Relaxed structures: Fm-3m BaTe(100) on P-1 HfZrO4(001) [baddeleyite (001)]

1 cell of BaTe(100) on 1 of HfZrO4(001), with [01-1] along [100]; the film is strained by +4.6% and +3.1% in the plane and −1.0% along its normal. The learned potential PET-MAD placed the film on the substrate, for up to three pairs of terminations. DFT then relaxed up to 6 Å on each side of the interface, with the rest of the substrate held and the rest of the film rigid, and the same atoms of each slab alone.

The strained slab of Fm-3m BaTe(100) alone (6 Ba and 6 Te atoms), relaxed in r2SCAN+rVV10:
12
Lattice="5.1182 0 0 0.0125 5.1936 0 0 0 30.72" pbc="T T F"
Te 1.05 4.872 6.687
Ba 3.606 2.272 6.768
Ba 1.05 4.871 10.128
Te 3.6 2.276 10.15
Ba 3.6 2.272 13.621
Te 1.047 4.869 13.621
Te 3.6 2.272 17.097
Ba 1.047 4.869 17.097
Ba 3.609 2.278 20.59
Te 1.046 4.872 20.569
Te 3.604 2.275 24.033
Ba 1.054 4.87 23.951

The interface (6 Ba, 8 Hf, 32 O, 6 Te and 8 Zr atoms), relaxed in r2SCAN+rVV10:
60
Lattice="5.1182 0 0 0.0125 5.1936 0 0 0 53.76" pbc="T T F"
O 3.239 4.133 6.857
O 0.469 1.612 7.177
Hf 2.005 2.866 7.781
Zr 4.379 0.219 7.986
O 0.769 4.178 8.521
O 2.803 1.336 8.917
O 3.156 3.843 9.439
O 5.11 0.973 9.957
Zr 1.675 5.004 10.35
Hf 3.931 2.415 10.733
O 0.477 3.546 11.097
O 2.356 1.329 11.684
O 2.816 3.974 12
O 4.668 1.769 12.671
Hf 1.277 2.839 12.949
Zr 3.487 0.25 13.377
O 0.108 4.355 13.652
O 1.907 1.379 14.364
O 2.418 3.871 14.58
O 4.216 0.894 15.292
Zr 0.838 4.999 15.567
Hf 3.048 2.41 15.995
O 4.775 3.48 16.272
O 1.483 1.296 16.976
O 1.979 3.943 17.192
O 3.805 1.758 17.895
Hf 0.415 2.828 18.172
Zr 2.624 0.239 18.6
O 4.364 4.344 18.876
O 1.045 1.368 19.588
O 1.555 3.859 19.804
O 3.354 0.883 20.516
Zr 5.094 4.988 20.791
Hf 2.185 2.399 21.219
O 3.913 3.469 21.496
O 0.627 1.284 22.18
O 1.109 3.937 22.464
O 2.943 1.75 23.113
Hf 4.657 2.822 23.416
Zr 1.753 0.258 23.829
O 3.521 4.368 24.068
O 0.234 1.388 24.754
O 0.728 3.857 25.207
O 2.564 1.001 25.744
Zr 4.208 4.996 26.003
Hf 1.408 2.383 26.521
O 3.152 3.536 26.816
O 0.099 0.957 27.314
Te 1.353 3.108 29.532
Ba 3.991 0.535 29.567
Te 3.989 0.499 33.032
Ba 1.426 3.094 33.013
Ba 3.987 0.498 36.495
Te 1.434 3.095 36.495
Te 3.987 0.498 39.971
Ba 1.434 3.095 39.971
Te 1.433 3.099 43.442
Ba 3.996 0.505 43.464
Ba 1.441 3.096 46.825
Te 3.991 0.501 46.907
